Relaxed structures from a DFT study of the etch step (*O)2(*S)SiF + HF(g) + NH3(g) → (*O)(*S)SiF2 + *OH + NH3(g) (HF breaking the Si-O back bond, with NH3 as the proton's relay; S in place of one of the site's O neighbours) on α-cristobalite SiO2(101) with 4.9 single silanols per nm²

They can include metastable forms and reference structures, such as a clean host or a free molecule. Learned potentials proposed many of the starting structures, and made any amorphous part.

A slab (FH15O62SSi32), relaxed in r2SCAN+rVV10 with the first 40 atoms held:
111
Lattice="12.8567 0 0 -2.0524 12.6918 0 0 0 20" pbc="T T F"
H 7.08 2.814 6
H 3.353 5.987 6
H -0.375 9.16 6
H 8.755 12.333 6
H 1.73 0.184 6.474
H 10.859 3.357 6.474
H 7.132 6.53 6.474
H 3.405 9.703 6.474
O 5.86 1.102 7.332
O 2.133 4.275 7.332
O 11.262 7.448 7.332
O 7.535 10.621 7.332
Si 6.589 2.542 7.355
Si 2.862 5.715 7.355
Si -0.866 8.888 7.355
Si 8.264 12.061 7.355
Si 2.254 0.295 7.843
O 9.267 0.518 7.774
Si 11.383 3.467 7.843
O 5.539 3.691 7.774
Si 7.656 6.64 7.843
O 1.812 6.864 7.774
Si 3.929 9.813 7.843
O 10.941 10.037 7.774
O 0 2.816 7.898
O 9.129 5.989 7.898
O 5.402 9.162 7.898
O 1.675 12.335 7.898
Si 5.232 0.017 8.345
O 2.383 1.84 8.29
Si 1.505 3.19 8.345
O 11.512 5.013 8.29
Si 10.634 6.363 8.345
O 7.785 8.186 8.29
Si 6.907 9.536 8.345
O 4.058 11.358 8.29
O 7.806 2.577 8.414
O 4.078 5.75 8.414
O 0.351 8.923 8.414
O 9.481 12.096 8.414
Si 9.099 1.714 8.859
O 10.407 2.665 8.866
Si 5.378 4.891 8.853
O 6.678 5.849 8.862
Si 1.65 8.064 8.852
O 2.953 9.021 8.865
Si 10.779 11.238 8.851
O -0.774 12.192 8.863
O 5.237 0.642 9.83
O 1.572 3.891 9.795
O 10.683 7.038 9.807
O 6.903 10.169 9.832
O 5.208 4.293 10.345
O 1.453 7.486 10.347
O 10.566 10.674 10.35
O 8.891 1.142 10.374
O 0.274 2.166 11.203
O 9.164 5.446 11.2
Si 10.008 6.823 11.249
O 1.682 11.67 11.224
Si 4.531 0.388 11.253
Si 0.952 3.632 11.254
O 5.503 8.499 11.301
Si 6.266 9.923 11.291
O 3.544 1.618 11.592
O -0.125 4.781 11.605
O 9.032 8.056 11.591
O 5.233 11.13 11.63
Si 9.537 1.446 11.832
O 11.015 0.815 11.924
Si 5.725 4.49 11.87
Si 1.955 7.678 11.877
Si 11.081 10.868 11.872
O 9.681 3.038 12.077
O 7.212 3.895 12.081
O 3.42 7.047 12.084
O -0.333 10.173 12.065
O 5.811 6.055 12.244
O -1.564 12.428 12.24
Si 12.545 1.135 12.305
Si 8.744 4.338 12.308
O 2.075 9.247 12.255
Si 1.195 10.596 12.346
O 5.677 0.37 12.397
O 2.12 3.7 12.371
O 11.169 6.781 12.373
Si 4.959 7.421 12.395
O 7.434 9.981 12.402
Si 3.383 2.757 12.738
Si -0.373 5.914 12.739
O 4.711 3.67 12.832
O 0.902 6.904 12.835
Si 8.765 9.141 12.765
Si 4.89 12.161 12.819
O 10.017 10.161 12.862
S 8.515 0.65 13.523
O -0.178 1.815 13.78
O 8.972 4.953 13.797
O 1.364 11.285 13.814
O 5.081 8.024 13.889
H 9.88 4.924 14.129
F 4.416 11.328 14.09
H 0.703 1.764 14.177
O 2.984 2.051 14.151
O -0.746 5.199 14.155
H 5.961 8.192 14.244
O 8.438 8.398 14.171
H 3.382 1.196 14.347
H -0.348 4.341 14.337
H 8.821 7.53 14.332
H 2.144 11.023 14.312

A slab (FH15O62SSi32), relaxed in r2SCAN+rVV10 with the first 40 atoms held:
111
Lattice="12.8567 0 0 -2.0524 12.6918 0 0 0 25" pbc="T T F"
H 7.08 2.814 6
H 3.353 5.987 6
H -0.375 9.16 6
H 8.755 12.333 6
H 1.73 0.184 6.474
H 10.859 3.357 6.474
H 7.132 6.53 6.474
H 3.405 9.703 6.474
O 5.86 1.102 7.332
O 2.133 4.275 7.332
O 11.262 7.448 7.332
O 7.535 10.621 7.332
Si 6.589 2.542 7.355
Si 2.862 5.715 7.355
Si -0.866 8.888 7.355
Si 8.264 12.061 7.355
Si 2.254 0.295 7.843
O 9.267 0.518 7.774
Si 11.383 3.467 7.843
O 5.539 3.691 7.774
Si 7.656 6.64 7.843
O 1.812 6.864 7.774
Si 3.929 9.813 7.843
O 10.941 10.037 7.774
O 0 2.816 7.898
O 9.129 5.989 7.898
O 5.402 9.162 7.898
O 1.675 12.335 7.898
Si 5.232 0.017 8.345
O 2.383 1.84 8.29
Si 1.505 3.19 8.345
O 11.512 5.013 8.29
Si 10.634 6.363 8.345
O 7.785 8.186 8.29
Si 6.907 9.536 8.345
O 4.058 11.358 8.29
O 7.806 2.577 8.414
O 4.078 5.75 8.414
O 0.351 8.923 8.414
O 9.481 12.096 8.414
Si 9.099 1.714 8.859
O 10.407 2.666 8.866
Si 5.377 4.89 8.853
O 6.678 5.849 8.861
Si 1.649 8.064 8.852
O 2.952 9.021 8.864
Si 10.778 11.238 8.851
O -0.775 12.192 8.863
O 5.237 0.642 9.831
O 1.572 3.89 9.796
O 10.683 7.038 9.807
O 6.904 10.169 9.831
O 5.207 4.292 10.345
O 1.454 7.486 10.348
O 10.566 10.674 10.349
O 8.892 1.142 10.373
O 0.275 2.165 11.204
O 9.164 5.446 11.2
Si 10.008 6.823 11.249
O 1.68 11.671 11.223
Si 4.53 0.387 11.253
Si 0.952 3.631 11.254
O 5.503 8.499 11.301
Si 6.267 9.924 11.291
O 3.545 1.618 11.592
O -0.125 4.78 11.606
O 9.032 8.056 11.592
O 5.235 11.131 11.629
Si 9.537 1.447 11.832
O 11.015 0.815 11.926
Si 5.725 4.49 11.87
Si 1.955 7.678 11.877
Si 11.08 10.867 11.872
O 9.682 3.039 12.075
O 7.212 3.895 12.08
O 3.421 7.048 12.085
O -0.334 10.173 12.064
O 5.81 6.055 12.244
O -1.564 12.428 12.24
Si 12.545 1.135 12.306
Si 8.744 4.338 12.307
O 2.075 9.247 12.257
Si 1.194 10.597 12.346
O 5.675 0.368 12.398
O 2.121 3.699 12.371
O 11.17 6.78 12.374
Si 4.96 7.421 12.395
O 7.434 9.981 12.402
Si 3.384 2.756 12.739
Si -0.372 5.914 12.74
O 4.712 3.67 12.832
O 0.903 6.904 12.836
Si 8.765 9.14 12.766
Si 4.891 12.161 12.819
O 10.017 10.16 12.862
S 8.511 0.656 13.522
O -0.177 1.813 13.781
O 8.971 4.952 13.796
O 1.362 11.287 13.813
O 5.082 8.024 13.889
H 9.879 4.922 14.13
F 4.422 11.326 14.09
H 0.704 1.765 14.177
O 2.984 2.049 14.151
O -0.744 5.201 14.157
H 5.962 8.192 14.243
O 8.435 8.4 14.172
H 3.378 1.192 14.344
H -0.344 4.345 14.342
H 8.823 7.536 14.339
H 2.134 11.015 14.318

A slab (F2H19NO62SSi32), relaxed in r2SCAN+rVV10 with the first 40 atoms held:
117
Lattice="12.8567 0 0 -2.0524 12.6918 0 0 0 25" pbc="T T F"
H 7.08 2.814 6
H 3.353 5.987 6
H -0.375 9.16 6
H 8.755 12.333 6
H 1.73 0.184 6.474
H 10.859 3.357 6.474
H 7.132 6.53 6.474
H 3.405 9.703 6.474
O 5.86 1.102 7.332
O 2.133 4.275 7.332
O 11.262 7.448 7.332
O 7.535 10.621 7.332
Si 6.589 2.542 7.355
Si 2.862 5.715 7.355
Si -0.866 8.888 7.355
Si 8.264 12.061 7.355
Si 2.254 0.295 7.843
O 9.267 0.518 7.774
Si 11.383 3.467 7.843
O 5.539 3.691 7.774
Si 7.656 6.64 7.843
O 1.812 6.864 7.774
Si 3.929 9.813 7.843
O 10.941 10.037 7.774
O 0 2.816 7.898
O 9.129 5.989 7.898
O 5.402 9.162 7.898
O 1.675 12.335 7.898
Si 5.232 0.017 8.345
O 2.383 1.84 8.29
Si 1.505 3.19 8.345
O 11.512 5.013 8.29
Si 10.634 6.363 8.345
O 7.785 8.186 8.29
Si 6.907 9.536 8.345
O 4.058 11.358 8.29
O 7.806 2.577 8.414
O 4.078 5.75 8.414
O 0.351 8.923 8.414
O 9.481 12.096 8.414
Si 9.099 1.714 8.86
O 10.407 2.667 8.865
Si 5.376 4.889 8.853
O 6.677 5.848 8.863
Si 1.65 8.067 8.854
O 2.956 9.018 8.865
Si 10.775 11.237 8.852
O -0.775 12.189 8.864
O 5.257 0.639 9.829
O 1.583 3.886 9.797
O 10.688 7.033 9.81
O 6.907 10.162 9.833
O 5.194 4.288 10.343
O 10.529 10.676 10.345
O 8.891 1.152 10.377
O 1.459 7.519 10.366
Si 4.543 0.368 11.245
O 0.278 2.151 11.189
O 9.155 5.439 11.188
Si 10.009 6.809 11.248
O 1.697 11.652 11.193
Si 0.967 3.61 11.254
O 5.503 8.503 11.317
Si 6.27 9.931 11.292
O 3.55 1.601 11.56
O -0.106 4.769 11.601
O 9.035 8.041 11.596
O 5.243 11.139 11.62
Si 9.528 1.452 11.84
O 11.009 0.827 11.928
Si 5.701 4.473 11.871
Si 1.929 7.724 11.901
Si 11.068 10.855 11.861
O -0.347 10.151 11.994
O 9.672 3.045 12.092
O 7.196 3.899 12.075
O 3.397 7.098 12.148
O 5.768 6.042 12.245
O -1.582 12.414 12.24
Si 12.544 1.129 12.299
Si 8.727 4.342 12.302
O 2.023 9.273 12.348
O 5.679 0.356 12.399
O 2.126 3.665 12.38
O 11.168 6.745 12.377
Si 4.955 7.425 12.398
O 7.437 9.975 12.403
Si 1.153 10.648 12.357
Si 3.385 2.705 12.737
Si -0.367 5.889 12.739
O 4.7 3.645 12.836
Si 8.764 9.129 12.767
Si 4.888 12.148 12.831
O 0.895 6.904 12.855
O 10.02 10.141 12.866
S 8.506 0.66 13.525
O 1.271 11.473 13.732
O -0.163 1.829 13.766
O 8.939 4.981 13.786
O 5.119 8.007 13.91
O 3.006 1.948 14.125
H 9.834 4.925 14.146
F 4.479 11.287 14.092
H 3.277 1.021 14.201
H 0.714 1.752 14.167
H -0.402 4.242 14.25
O -0.687 5.159 14.161
H 6.01 8.223 14.213
O 8.412 8.376 14.165
H 8.771 7.495 14.307
H 1.287 10.961 14.59
H 1.934 7.369 14.879
H 3.4 8.101 15.035
N 2.491 7.971 15.479
H 1.844 9.151 15.682
F 1.308 10.071 15.834
H 2.64 7.481 16.353

A slab (F2H19NO62SSi32), relaxed in r2SCAN+rVV10 with the first 40 atoms held:
117
Lattice="12.8567 0 0 -2.0524 12.6918 0 0 0 25" pbc="T T F"
H 7.08 2.814 6
H 3.353 5.987 6
H -0.375 9.16 6
H 8.755 12.333 6
H 1.73 0.184 6.474
H 10.859 3.357 6.474
H 7.132 6.53 6.474
H 3.405 9.703 6.474
O 5.86 1.102 7.332
O 2.133 4.275 7.332
O 11.262 7.448 7.332
O 7.535 10.621 7.332
Si 6.589 2.542 7.355
Si 2.862 5.715 7.355
Si -0.866 8.888 7.355
Si 8.264 12.061 7.355
Si 2.254 0.295 7.843
O 9.267 0.518 7.774
Si 11.383 3.467 7.843
O 5.539 3.691 7.774
Si 7.656 6.64 7.843
O 1.812 6.864 7.774
Si 3.929 9.813 7.843
O 10.941 10.037 7.774
O 0 2.816 7.898
O 9.129 5.989 7.898
O 5.402 9.162 7.898
O 1.675 12.335 7.898
Si 5.232 0.017 8.345
O 2.383 1.84 8.29
Si 1.505 3.19 8.345
O 11.512 5.013 8.29
Si 10.634 6.363 8.345
O 7.785 8.186 8.29
Si 6.907 9.536 8.345
O 4.058 11.358 8.29
O 7.806 2.577 8.414
O 4.078 5.75 8.414
O 0.351 8.923 8.414
O 9.481 12.096 8.414
Si 1.646 8.067 8.848
Si 10.778 11.238 8.849
Si 9.099 1.714 8.86
O 10.407 2.666 8.865
Si 5.375 4.892 8.856
O 6.679 5.847 8.863
O 2.956 9.014 8.867
O -0.774 12.191 8.862
O 5.26 0.626 9.837
O 1.594 3.89 9.795
O 10.671 7.025 9.816
O 6.945 10.136 9.842
O 1.408 7.508 10.346
O 10.552 10.675 10.341
O 8.893 1.142 10.375
O 5.181 4.328 10.36
O 0.28 2.145 11.16
Si 0.972 3.6 11.246
O 9.158 5.439 11.227
O 1.714 11.626 11.205
Si 4.561 0.34 11.259
Si 10.015 6.808 11.27
O 5.491 8.493 11.317
Si 6.309 9.895 11.297
O 3.572 1.57 11.593
O -0.105 4.748 11.6
O 9.054 8.046 11.635
O 5.292 11.122 11.593
Si 9.537 1.442 11.835
O 11.02 0.818 11.916
Si 5.693 4.482 11.891
Si 1.925 7.684 11.865
Si -1.758 10.868 11.852
O 3.39 7.026 12.015
O -0.326 10.143 12
O 9.662 3.034 12.089
O 7.184 3.89 12.055
O -1.54 12.429 12.217
Si 12.557 1.127 12.279
Si 8.712 4.327 12.318
O 5.754 6.04 12.338
O 2.056 9.228 12.324
O 5.703 0.305 12.41
O 2.128 3.64 12.375
O 11.189 6.728 12.38
Si 4.915 7.414 12.381
O 7.438 9.905 12.444
Si 1.185 10.604 12.36
Si 3.389 2.691 12.749
Si -0.356 5.866 12.743
O 4.698 3.636 12.847
O 0.912 6.877 12.848
Si 8.821 9.138 12.817
Si 4.931 12.113 12.812
O 10.033 10.2 12.858
S 8.527 0.633 13.527
O -0.159 1.836 13.742
O 8.852 4.913 13.823
O 1.33 11.382 13.76
O 5.034 8.001 13.9
H 4.917 8.949 14.038
F 4.547 11.175 14.042
O 3.001 1.957 14.148
H 0.714 1.758 14.154
H -0.437 4.2 14.226
O -0.631 5.144 14.174
H 9.738 5.062 14.172
H 3.301 1.045 14.261
O 8.747 8.46 14.278
H 8.128 7.74 14.421
H 1.524 10.84 14.57
H 1.771 7.07 14.885
H 3.353 7.441 15.134
N 2.415 7.538 15.517
H 2.092 8.878 15.655
F 1.858 9.907 15.777
H 2.383 7.062 16.41

A slab (F2H19NO62SSi32), relaxed in r2SCAN+rVV10 with the first 40 atoms held:
117
Lattice="12.8567 0 0 -2.0524 12.6918 0 0 0 25" pbc="T T F"
H 7.08 2.814 6
H 3.353 5.987 6
H -0.375 9.16 6
H 8.755 12.333 6
H 1.73 0.184 6.474
H 10.859 3.357 6.474
H 7.132 6.53 6.474
H 3.405 9.703 6.474
O 5.86 1.102 7.332
O 2.133 4.275 7.332
O 11.262 7.448 7.332
O 7.535 10.621 7.332
Si 6.589 2.542 7.355
Si 2.862 5.715 7.355
Si -0.866 8.888 7.355
Si 8.264 12.061 7.355
Si 2.254 0.295 7.843
O 9.267 0.518 7.774
Si 11.383 3.467 7.843
O 5.539 3.691 7.774
Si 7.656 6.64 7.843
O 1.812 6.864 7.774
Si 3.929 9.813 7.843
O 10.941 10.037 7.774
O 0 2.816 7.898
O 9.129 5.989 7.898
O 5.402 9.162 7.898
O 1.675 12.335 7.898
Si 5.232 0.017 8.345
O 2.383 1.84 8.29
Si 1.505 3.19 8.345
O 11.512 5.013 8.29
Si 10.634 6.363 8.345
O 7.785 8.186 8.29
Si 6.907 9.536 8.345
O 4.058 11.358 8.29
O 7.806 2.577 8.414
O 4.078 5.75 8.414
O 0.351 8.923 8.414
O 9.481 12.096 8.414
Si 1.653 8.068 8.849
Si 9.097 1.712 8.856
O 10.406 2.665 8.866
Si 5.378 4.889 8.851
O 6.678 5.849 8.863
O 2.955 9.023 8.864
Si 10.775 11.236 8.851
O -0.776 12.189 8.863
O 5.264 0.643 9.828
O 1.53 3.871 9.813
O 10.697 7.039 9.806
O 6.925 10.184 9.822
O 5.201 4.287 10.341
O 10.538 10.65 10.336
O 8.87 1.132 10.362
O 1.496 7.499 10.357
O 9.23 5.412 11.204
O 1.697 11.696 11.222
Si 4.572 0.393 11.259
O 0.336 2.151 11.327
Si 0.991 3.622 11.312
Si 10.048 6.803 11.255
O 5.553 8.498 11.278
Si 6.3 9.935 11.281
O 3.603 1.638 11.588
O 9.038 8.006 11.608
O 5.257 11.121 11.629
O -0.086 4.762 11.72
O 11.035 0.75 11.809
Si 9.563 1.401 11.804
Si 11.102 10.818 11.844
Si 5.758 4.474 11.851
Si 1.999 7.742 11.875
O 7.249 3.877 12.015
O -0.309 10.113 11.955
O 9.723 2.993 12.062
O 3.462 7.105 12.141
O 5.847 6.045 12.215
O -1.548 12.374 12.222
Si 12.532 1.063 12.325
Si 8.783 4.289 12.28
O 2.107 9.301 12.269
Si 1.179 10.634 12.337
O 5.719 0.359 12.403
O 2.209 3.727 12.371
O 11.221 6.786 12.367
Si 5.026 7.423 12.37
O 7.473 9.978 12.388
Si 3.444 2.752 12.754
Si -0.307 5.959 12.78
O 0.964 6.96 12.849
Si 8.786 9.117 12.759
Si 4.921 12.141 12.835
O 4.773 3.674 12.853
O 10.063 10.098 12.859
S 8.572 0.619 13.513
O 12.476 1.624 13.841
O 8.984 4.887 13.784
O 1.272 11.383 13.762
O 5.225 8.014 13.875
F 4.506 11.295 14.105
O 3.072 2.029 14.159
H 9.82 4.663 14.207
O -0.548 5.294 14.248
H 6.129 8.206 14.161
O 8.407 8.382 14.165
H 3.322 1.101 14.255
H 0.454 1.816 14.282
H 8.798 7.519 14.333
H 1.168 10.777 14.535
H 2.351 6.983 14.884
H -0.52 5.889 15.001
H 3.56 8.073 15.013
N 2.685 7.766 15.438
H 1.717 8.761 15.476
F 0.95 9.493 15.507
H 2.903 7.42 16.365

A slab (F2H19NO62SSi32), relaxed in r2SCAN+rVV10 with the first 40 atoms held:
117
Lattice="12.8567 0 0 -2.0524 12.6918 0 0 0 25" pbc="T T F"
H 7.08 2.814 6
H 3.353 5.987 6
H -0.375 9.16 6
H 8.755 12.333 6
H 1.73 0.184 6.474
H 10.859 3.357 6.474
H 7.132 6.53 6.474
H 3.405 9.703 6.474
O 5.86 1.102 7.332
O 2.133 4.275 7.332
O 11.262 7.448 7.332
O 7.535 10.621 7.332
Si 6.589 2.542 7.355
Si 2.862 5.715 7.355
Si -0.866 8.888 7.355
Si 8.264 12.061 7.355
Si 2.254 0.295 7.843
O 9.267 0.518 7.774
Si 11.383 3.467 7.843
O 5.539 3.691 7.774
Si 7.656 6.64 7.843
O 1.812 6.864 7.774
Si 3.929 9.813 7.843
O 10.941 10.037 7.774
O 0 2.816 7.898
O 9.129 5.989 7.898
O 5.402 9.162 7.898
O 1.675 12.335 7.898
Si 5.232 0.017 8.345
O 2.383 1.84 8.29
Si 1.505 3.19 8.345
O 11.512 5.013 8.29
Si 10.634 6.363 8.345
O 7.785 8.186 8.29
Si 6.907 9.536 8.345
O 4.058 11.358 8.29
O 7.806 2.577 8.414
O 4.078 5.75 8.414
O 0.351 8.923 8.414
O 9.481 12.096 8.414
Si 9.102 1.713 8.855
O 10.406 2.668 8.867
Si 5.376 4.892 8.853
O 6.68 5.845 8.865
Si 1.648 8.065 8.854
O 2.954 9.018 8.863
Si 10.779 11.237 8.851
O -0.774 12.193 8.862
O 5.218 0.635 9.838
O 1.573 3.934 9.769
O 10.653 7.014 9.82
O 6.951 10.163 9.827
O 1.44 7.495 10.349
O 10.571 10.67 10.344
O 8.918 1.128 10.371
O 5.201 4.311 10.358
O 0.364 2.171 11.182
Si 0.979 3.663 11.232
Si 4.597 0.411 11.309
O 9.156 5.478 11.314
Si 10.022 6.846 11.292
O 5.52 8.505 11.288
Si 6.316 9.912 11.28
O 1.798 11.679 11.388
O -0.131 4.769 11.605
O 9.066 8.092 11.634
O 5.28 11.128 11.574
O 3.615 1.637 11.673
Si 9.609 1.445 11.804
Si -1.712 10.866 11.848
O 11.096 0.848 11.887
Si 5.732 4.507 11.873
Si 1.962 7.675 11.873
O 3.44 7.033 12.018
O -0.281 10.143 11.985
O 9.681 3.033 12.055
O 7.201 3.867 12.091
O -1.485 12.431 12.188
Si 12.634 1.137 12.281
O 2.178 3.779 12.306
Si 8.735 4.315 12.35
O 5.831 6.065 12.278
O 2.104 9.225 12.298
O 5.83 0.444 12.376
O 11.211 6.793 12.38
Si 4.963 7.425 12.367
O 7.459 9.975 12.41
Si 1.213 10.579 12.447
Si -0.35 5.903 12.75
Si 3.373 2.804 12.779
O 0.944 6.867 12.838
Si 8.825 9.192 12.808
Si 4.968 12.138 12.782
O 4.743 3.697 12.885
O 10.073 10.212 12.862
S 8.66 0.543 13.506
O -0.09 1.811 13.756
O 8.866 4.772 13.899
O 5.186 7.989 13.876
O 1.195 11.117 13.947
F 4.519 11.254 14.025
H 0.803 1.798 14.138
H 4.736 8.798 14.136
O 2.915 2.209 14.2
H 9.742 5.027 14.217
O -0.715 5.181 14.161
H -0.363 4.296 14.307
O 8.67 8.521 14.268
H 1.752 11.822 14.345
H 5.776 2.971 14.458
H 7.811 8.144 14.48
H 3.455 1.457 14.597
H 7.06 1.948 14.658
F 4.475 0.463 15.058
H 5.436 1.381 15.1
N 6.17 2.249 15.065
H 6.334 2.633 15.989

A slab (F2H16O62SSi32), relaxed in r2SCAN+rVV10 with the first 40 atoms held:
113
Lattice="12.8567 0 0 -2.0524 12.6918 0 0 0 25" pbc="T T F"
H 7.08 2.814 6
H 3.353 5.987 6
H -0.375 9.16 6
H 8.755 12.333 6
H 1.73 0.184 6.474
H 10.859 3.357 6.474
H 7.132 6.53 6.474
H 3.405 9.703 6.474
O 5.86 1.102 7.332
O 2.133 4.275 7.332
O 11.262 7.448 7.332
O 7.535 10.621 7.332
Si 6.589 2.542 7.355
Si 2.862 5.715 7.355
Si -0.866 8.888 7.355
Si 8.264 12.061 7.355
Si 2.254 0.295 7.843
O 9.267 0.518 7.774
Si 11.383 3.467 7.843
O 5.539 3.691 7.774
Si 7.656 6.64 7.843
O 1.812 6.864 7.774
Si 3.929 9.813 7.843
O 10.941 10.037 7.774
O 0 2.816 7.898
O 9.129 5.989 7.898
O 5.402 9.162 7.898
O 1.675 12.335 7.898
Si 5.232 0.017 8.345
O 2.383 1.84 8.29
Si 1.505 3.19 8.345
O 11.512 5.013 8.29
Si 10.634 6.363 8.345
O 7.785 8.186 8.29
Si 6.907 9.536 8.345
O 4.058 11.358 8.29
O 7.806 2.577 8.414
O 4.078 5.75 8.414
O 0.351 8.923 8.414
O 9.481 12.096 8.414
Si 5.379 4.893 8.85
Si 9.096 1.712 8.859
O 10.406 2.66 8.87
O 6.679 5.849 8.86
Si 1.65 8.063 8.853
O 2.95 9.024 8.861
Si 10.78 11.238 8.85
O -0.773 12.193 8.862
O 5.236 0.641 9.835
O 1.565 3.895 9.794
O 10.663 7.038 9.809
O 6.958 10.164 9.823
O 5.222 4.295 10.341
O 1.463 7.48 10.345
O 10.58 10.675 10.347
O 8.853 1.118 10.373
H 5.346 11.964 10.904
O 0.19 2.228 11.196
Si 0.906 3.674 11.242
O 9.109 5.517 11.244
Si 4.554 0.513 11.291
Si 9.979 6.879 11.256
O 5.472 8.568 11.334
Si 6.244 9.984 11.263
O 5.162 11.181 11.436
O 1.779 11.774 11.42
O 3.517 1.725 11.561
O -0.151 4.851 11.563
O 9.027 8.136 11.579
Si 9.505 1.475 11.828
O 10.976 0.834 11.93
Si 5.721 4.547 11.863
Si 1.958 7.701 11.874
Si -1.759 10.911 11.864
O 9.638 3.071 11.982
O 7.188 3.919 12.128
O 3.419 7.063 12.104
O -0.305 10.252 12.064
O 5.831 6.117 12.19
O 2.084 9.272 12.22
O -1.576 12.483 12.195
O 5.762 0.729 12.35
Si 12.51 1.17 12.295
Si 8.726 4.369 12.319
O 2.047 3.726 12.386
O 11.146 6.834 12.379
Si 4.956 7.462 12.404
O 7.405 10.06 12.386
Si 1.225 10.622 12.428
Si 3.36 2.848 12.735
Si -0.39 5.965 12.721
Si 8.742 9.23 12.745
O 4.671 3.783 12.825
O 0.89 6.944 12.832
O 10.017 10.225 12.853
S 8.667 0.6 13.588
Si 6.59 0.446 13.676
O -0.208 1.824 13.779
O 8.998 4.894 13.828
O 5.087 8.013 13.917
O 1.309 11.144 13.958
H 9.92 4.901 14.122
O -0.762 5.227 14.126
H 0.634 1.68 14.228
O 3.045 2.164 14.173
H 5.97 8.216 14.246
O 8.397 8.503 14.157
H -0.306 4.406 14.336
F 4.195 11.705 14.262
H 8.926 7.751 14.435
H 2.142 11.005 14.418
H 3.791 1.881 14.71
F 6.013 1.428 14.785

A slab (F2H16O62SSi32), relaxed in r2SCAN+rVV10 with the first 40 atoms held:
113
Lattice="12.8567 0 0 -2.0524 12.6918 0 0 0 25" pbc="T T F"
H 7.08 2.814 6
H 3.353 5.987 6
H -0.375 9.16 6
H 8.755 12.333 6
H 1.73 0.184 6.474
H 10.859 3.357 6.474
H 7.132 6.53 6.474
H 3.405 9.703 6.474
O 5.86 1.102 7.332
O 2.133 4.275 7.332
O 11.262 7.448 7.332
O 7.535 10.621 7.332
Si 6.589 2.542 7.355
Si 2.862 5.715 7.355
Si -0.866 8.888 7.355
Si 8.264 12.061 7.355
Si 2.254 0.295 7.843
O 9.267 0.518 7.774
Si 11.383 3.467 7.843
O 5.539 3.691 7.774
Si 7.656 6.64 7.843
O 1.812 6.864 7.774
Si 3.929 9.813 7.843
O 10.941 10.037 7.774
O 0 2.816 7.898
O 9.129 5.989 7.898
O 5.402 9.162 7.898
O 1.675 12.335 7.898
Si 5.232 0.017 8.345
O 2.383 1.84 8.29
Si 1.505 3.19 8.345
O 11.512 5.013 8.29
Si 10.634 6.363 8.345
O 7.785 8.186 8.29
Si 6.907 9.536 8.345
O 4.058 11.358 8.29
O 7.806 2.577 8.414
O 4.078 5.75 8.414
O 0.351 8.923 8.414
O 9.481 12.096 8.414
Si 10.78 11.239 8.847
Si 9.097 1.712 8.861
O 10.406 2.664 8.865
Si 5.38 4.892 8.851
O 6.68 5.848 8.861
Si 1.649 8.063 8.851
O 2.951 9.027 8.872
O -0.771 12.191 8.865
O 5.208 0.651 9.828
O 1.573 3.883 9.8
O 10.67 7.025 9.815
O 6.913 10.169 9.825
O 5.22 4.294 10.343
O 1.462 7.472 10.341
O 10.583 10.664 10.341
O 8.878 1.138 10.372
O 0.228 2.178 11.195
O 9.172 5.439 11.245
O 5.619 8.36 11.237
Si 4.591 0.479 11.3
Si 0.932 3.63 11.25
Si 10.009 6.823 11.268
Si 6.245 9.859 11.264
H 4.162 10.547 11.497
O 1.92 11.686 11.452
O 3.479 1.614 11.606
O -0.129 4.796 11.591
O 9.034 8.057 11.609
O 5.05 10.909 11.596
Si 9.534 1.415 11.828
O 11.011 0.776 11.902
Si 5.746 4.456 11.867
Si 1.991 7.654 11.862
Si -1.736 10.872 11.853
O 3.46 7.015 12.041
O -0.268 10.215 12.01
O 9.679 3.004 12.075
O 7.224 3.836 12.077
O 2.134 9.226 12.226
O -1.543 12.436 12.215
O 5.801 0.744 12.338
Si 12.535 1.121 12.29
Si 8.751 4.306 12.325
O 5.846 5.998 12.304
O 2.08 3.676 12.389
O 11.187 6.797 12.38
Si 5.003 7.371 12.371
O 7.426 10.01 12.357
Si 1.248 10.568 12.432
Si -0.356 5.924 12.736
Si 8.76 9.184 12.743
Si 3.367 2.769 12.753
O 4.712 3.653 12.812
O 0.935 6.897 12.829
O 10.05 10.165 12.837
S 8.709 0.429 13.535
Si 6.635 0.477 13.663
O -0.2 1.785 13.773
O 8.957 4.879 13.829
O 5.086 8.05 13.836
O 1.261 11.07 13.968
H 0.621 1.612 14.248
O 3.059 2.123 14.211
H 9.862 4.862 14.169
O -0.717 5.208 14.154
H 5.959 8.247 14.195
O 8.405 8.494 14.171
F 4.116 11.798 14.321
H -0.284 4.371 14.35
H 8.897 7.715 14.441
H 2.115 11.107 14.411
F 6.15 1.552 14.728
H 3.812 1.938 14.78
